Relaxed crystal structures

NaCuO (I4/mmm), relaxed in r2SCAN+U:
{"group": "I4/mmm", "cell": {"a": 8.782, "c": 4.643}, "sites": [["Na", "8j", 0.1719, 0.5, 0], ["Cu", "8h", 0.1482, 0.1482, 0], ["O", "8i", 0.2958, 0, 0]]}

Cu2SO4 (Fddd), relaxed in r2SCAN+U:
{"group": "Fddd", "origin": 2, "cell": {"a": 4.458, "b": 14.259, "c": 11.007}, "sites": [["S", "8a", 0.125, 0.125, 0.125], ["Cu", "16f", 0.125, 0.4337, 0.125], ["O", "32h", 0.3146, 0.1862, 0.2022]]}

K4Cu2O3 (C2/c), relaxed in r2SCAN+U:
{"group": "C2/c", "cell": {"a": 17.893, "b": 5.367, "c": 7.778, "beta": 101.13}, "sites": [["K", "8f", 0.0839, 0.5003, 0.0388], ["K", "8f", 0.2243, 0.0073, 0.1026], ["Cu", "8f", 0.0758, -0.0017, 0.2835], ["O", "4e", 0, 0.2344, 0.25], ["O", "8f", 0.1554, -0.2208, 0.3189]]}

K6Cu5O6 (Cmmm), relaxed in r2SCAN+U:
{"group": "Cmmm", "cell": {"a": 13.089, "b": 5.47, "c": 9.277}, "sites": [["K", "8o", 0.3427, 0, 0.2146], ["K", "4h", 0.1557, 0, 0.5], ["Cu", "4g", 0.1372, 0, 0], ["Cu", "4k", 0, 0, 0.1982], ["Cu", "2c", 0.5, 0, 0.5], ["O", "8o", 0.1394, 0, 0.1975], ["O", "4h", 0.3667, 0, 0.5]]}

K5CaCu5O6 (C2/m), relaxed in r2SCAN+U:
{"group": "C2/m", "cell": {"a": 10.855, "b": 17.825, "c": 6.922, "beta": 113.14}, "sites": [["K", "8j", -0.0774, 0.1452, 0.2007], ["K", "8j", 0.4219, 0.1426, 0.1945], ["K", "4i", 0.6699, 0, 0.1881], ["Ca", "4i", 0.1646, 0, 0.1672], ["Cu", "8j", 0.2503, 0.1458, 0.501], ["Cu", "8j", 0.1776, 0.2435, 0.2216], ["Cu", "2c", 0, 0, 0.5], ["Cu", "2d", 0.5, 0, 0.5], ["O", "8j", 0.1753, 0.1392, 0.2141], ["O", "8j", 0.3235, 0.1541, 0.7855], ["O", "4i", -0.0456, 0, 0.2104], ["O", "4i", 0.3878, 0, 0.2234]]}

K5Cu3O4 (P-1), relaxed in r2SCAN+U:
{"group": "P-1", "cell": {"a": 6.832, "b": 5.392, "c": 15.006, "alpha": 84.32, "beta": 82.01, "gamma": 68.76}, "sites": [["K", "2i", 0.2611, 0.3344, 0.142], ["K", "2i", -0.3426, 0.6229, 0.1472], ["K", "2i", 0.2235, -0.1796, 0.301], ["K", "2i", -0.3894, 0.0929, 0.3024], ["K", "2i", 0.3167, 0.4074, 0.47], ["Cu", "2i", 0.2902, -0.1386, -0.0015], ["Cu", "2i", -0.0301, -0.0196, 0.1198], ["Cu", "2i", -0.097, 0.4459, 0.34], ["O", "2i", 0.2561, -0.1588, 0.1219], ["O", "2i", -0.3181, 0.1188, 0.1252], ["O", "2i", 0.1872, 0.3241, 0.3251], ["O", "2i", -0.3849, 0.571, 0.3567]]}

K4Cu2O3 (P-1), relaxed in r2SCAN+U:
{"group": "P-1", "cell": {"a": 6.775, "b": 5.369, "c": 23.26, "alpha": 88.93, "beta": 82.15, "gamma": 69.12}, "sites": [["K", "2i", 0.2499, 0.3702, 0.092], ["K", "2i", -0.3517, 0.6598, 0.0952], ["K", "2i", 0.2021, -0.104, 0.1943], ["K", "2i", -0.4099, 0.1691, 0.1955], ["K", "2i", 0.2845, 0.527, 0.3033], ["K", "2i", -0.3539, -0.2744, 0.3436], ["K", "2i", -0.2749, 0.3687, 0.4575], ["K", "2i", 0.3298, 0.109, 0.449], ["Cu", "2i", 0.2921, -0.1403, -0.001], ["Cu", "2i", -0.0384, 0.0104, 0.0771], ["Cu", "2i", -0.1214, 0.5326, 0.2202], ["Cu", "2i", 0.0459, -0.2618, 0.4249], ["O", "2i", 0.249, -0.1296, 0.0785], ["O", "2i", -0.3281, 0.1515, 0.0807], ["O", "2i", 0.1653, 0.4052, 0.2099], ["O", "2i", -0.4116, 0.6634, 0.2312], ["O", "2i", -0.2407, -0.1369, 0.4364], ["O", "2i", 0.3363, -0.3917, 0.4154]]}

K5Cu3O4 (Cmcm), relaxed in r2SCAN+U:
{"group": "Cmcm", "cell": {"a": 14.976, "b": 12.847, "c": 5.417}, "sites": [["K", "4c", 0, 0.0874, 0.25], ["K", "8g", 0.1421, 0.5965, 0.25], ["K", "8g", 0.1995, 0.9053, 0.25], ["Cu", "4c", 0, 0.3746, 0.25], ["Cu", "8g", 0.145, 0.2433, 0.25], ["O", "8g", 0.122, 0.3835, 0.25], ["O", "8g", 0.1696, 0.1065, 0.25]]}

K5Cu3O4 (Cmc21), relaxed in r2SCAN+U:
{"group": "Cmc2_1", "cell": {"a": 14.611, "b": 12.681, "c": 5.402}, "sites": [["K", "4a", 0, 0.074, 0.03], ["K", "8b", 0.1458, 0.4034, 0.3073], ["K", "8b", 0.1957, 0.0984, 0.3173], ["Cu", "4a", 0, 0.3779, 0.8075], ["Cu", "8b", 0.136, 0.239, 0.8029], ["O", "8b", 0.125, 0.3835, 0.8061], ["O", "8b", 0.1535, 0.0992, 0.8056]]}

K5Cu3O4 (P21), relaxed in r2SCAN+U:
{"group": "P2_1", "cell": {"a": 9.401, "b": 5.367, "c": 10.22, "beta": 79.69}, "sites": [["K", "2a", -0.0426, 0.03, 0.0956], ["K", "2a", -0.261, 0.3215, 0.5494], ["K", "2a", -0.5246, 0.3082, 0.2749], ["K", "2a", 0.1088, 0.3384, 0.2967], ["K", "2a", -0.2995, 0.3091, -0.0991], ["Cu", "2a", -0.3747, 0.8138, 0.3753], ["Cu", "2a", -0.0991, 0.8234, 0.3902], ["Cu", "2a", -0.3516, 0.7977, 0.1057], ["O", "2a", -0.2706, 0.82, 0.5099], ["O", "2a", -0.4962, 0.8068, 0.2531], ["O", "2a", 0.072, 0.8315, 0.2815], ["O", "2a", -0.2162, 0.7938, -0.0414]]}

K5Cu3O4 (P21), relaxed in r2SCAN+U:
{"group": "P2_1", "cell": {"a": 6.772, "b": 9.351, "c": 8.124, "beta": 107.75}, "sites": [["K", "2a", 0.0748, 0, 0.305], ["K", "2a", 0.236, 0.1392, 0.6553], ["K", "2a", 0.2388, 0.6209, 0.1176], ["K", "2a", 0.3993, 0.7663, 0.6465], ["K", "2a", 0.4197, 0.955, 0.1127], ["Cu", "2a", 0.0023, 0.3553, 0.2147], ["Cu", "2a", 0.2193, 0.2828, 0.9967], ["Cu", "2a", 0.2728, 0.4452, 0.4817], ["O", "2a", 0.0154, 0.3599, 0.4428], ["O", "2a", 0.0268, 0.8688, 0.0154], ["O", "2a", 0.4551, 0.2054, 0.9845], ["O", "2a", 0.473, 0.0184, 0.4785]]}
